Relaxed surfaces of Sr3CdO4 (Cmmm)

Miller indices refer to the conventional cell with roughly a = 7.1 Å, b = 10.1 Å, c = 3.6 Å. A slab's termination, or an adsorbate's site, needn't be the most stable one. Unless it was free, the lattice is the bulk crystal's, which may come from another functional.

A (201) slab (5 Cd, 20 O and 15 Sr atoms), relaxed in r2SCAN+rVV10:
40
Lattice="7.1056 0 0 -0.0065 7.1056 0 0 0 25.5244" pbc="T T F"
Sr 1.809 1.811 7.75
Sr 5.339 1.792 7.676
Sr 1.787 5.34 7.676
O 0.021 0.021 7.823
O 7.081 3.603 7.753
O 3.597 7.084 7.753
O 3.609 3.612 7.912
Cd 5.303 5.308 7.984
Sr 3.546 0.003 10.243
O 1.8 1.802 10.239
O 5.316 1.784 10.206
Sr 0 3.546 10.243
O 1.78 5.317 10.206
Sr 0.012 0.012 10.259
Cd 3.524 3.527 10.262
O 5.31 5.315 10.287
O 3.485 3.488 12.686
O 0.025 0.025 12.839
O 3.505 0.008 12.762
Cd 1.755 1.756 12.762
Sr 5.308 1.756 12.762
O 0.005 3.505 12.762
Sr 1.751 5.309 12.762
Sr 5.304 5.309 12.762
O 5.298 5.303 15.237
O 1.709 1.711 15.285
O 5.299 1.728 15.319
Sr 3.498 3.501 15.266
Sr 7.069 3.51 15.281
O 1.723 5.301 15.319
Sr 3.503 7.072 15.281
Cd 7.084 7.091 15.263
Cd 5.306 5.311 17.541
O 7 7.006 17.612
O 3.489 3.492 17.701
Sr 1.7 1.702 17.775
Sr 5.276 1.721 17.848
O 7.012 3.534 17.771
Sr 1.716 5.278 17.848
O 3.527 7.015 17.771

A (010) slab (3 Cd, 12 O and 9 Sr atoms), relaxed in r2SCAN+rVV10 with the first 8 atoms held:
24
Lattice="3.5711 0 0 0 7.0622 0 0 0 27.9812" pbc="T T F"
Cd 0 0 12.727
O 1.786 1.709 12.727
Sr 0 3.531 12.727
O 1.786 5.353 12.727
O 0 0 15.226
Sr 1.786 1.766 15.24
Sr 1.786 5.297 15.24
O 0 3.531 15.254
Sr 0 0 7.572
O 1.786 1.851 7.714
O 1.786 5.211 7.714
Cd 0 3.531 7.863
O 0 0 10.113
Sr 1.786 1.746 10.193
O 0 3.531 10.243
Sr 1.786 5.316 10.193
Sr 0 0 17.744
O 1.786 1.821 17.769
Cd 0 3.531 17.754
O 1.786 5.242 17.769
O 0 3.531 20.142
O 0 0 20.195
Sr 1.786 1.793 20.232
Sr 1.786 5.269 20.232

A (201) slab (7 Cd, 28 O and 21 Sr atoms), relaxed in r2SCAN+rVV10 with the first 24 atoms held:
56
Lattice="7.1056 0 0 -0.0065 7.1056 0 0 0 30.5462" pbc="T T F"
O 3.501 3.505 12.722
O 0.008 0.008 12.803
Cd 1.755 1.756 12.762
Sr 5.308 1.756 12.762
O 7.092 3.523 12.762
Sr 1.751 5.309 12.762
Sr 5.304 5.309 12.762
O 3.516 7.096 12.762
O 1.707 1.708 15.233
O 5.298 1.726 15.273
Sr 3.51 3.513 15.273
Sr 7.062 3.513 15.273
O 1.721 5.299 15.273
O 5.313 5.317 15.313
Sr 3.506 7.066 15.273
Cd 7.059 7.066 15.273
O 7.011 7.017 17.744
Sr 1.715 1.716 17.784
Sr 5.268 1.716 17.784
O 3.518 3.521 17.824
O 7.032 3.503 17.784
Sr 1.711 5.269 17.784
Cd 5.264 5.269 17.784
O 3.496 7.035 17.784
Sr 5.339 1.794 7.672
Sr 1.789 5.341 7.672
O 0.022 0.022 7.82
Sr 1.812 1.813 7.756
O 7.084 3.602 7.754
O 3.595 7.087 7.754
O 3.611 3.614 7.907
Cd 5.303 5.308 7.981
Sr 3.548 0.002 10.245
O 5.312 1.79 10.199
Sr -0.001 3.548 10.245
O 1.785 5.313 10.199
Sr 0.01 0.01 10.256
O 1.806 1.808 10.257
Cd 3.531 3.534 10.258
O 5.306 5.311 10.286
O 1.713 1.715 20.26
O 5.234 1.712 20.347
Cd 3.488 3.491 20.288
Sr 7.02 3.477 20.301
O 1.707 5.235 20.347
O 5.213 5.218 20.289
Sr 3.471 7.023 20.301
Sr 7.009 7.015 20.29
Cd 1.716 1.717 22.565
O 3.408 3.411 22.639
O 6.998 7.004 22.726
O 7.04 3.424 22.792
Sr 5.208 5.212 22.79
O 3.417 7.044 22.792
Sr 5.23 1.685 22.874
Sr 1.68 5.232 22.874
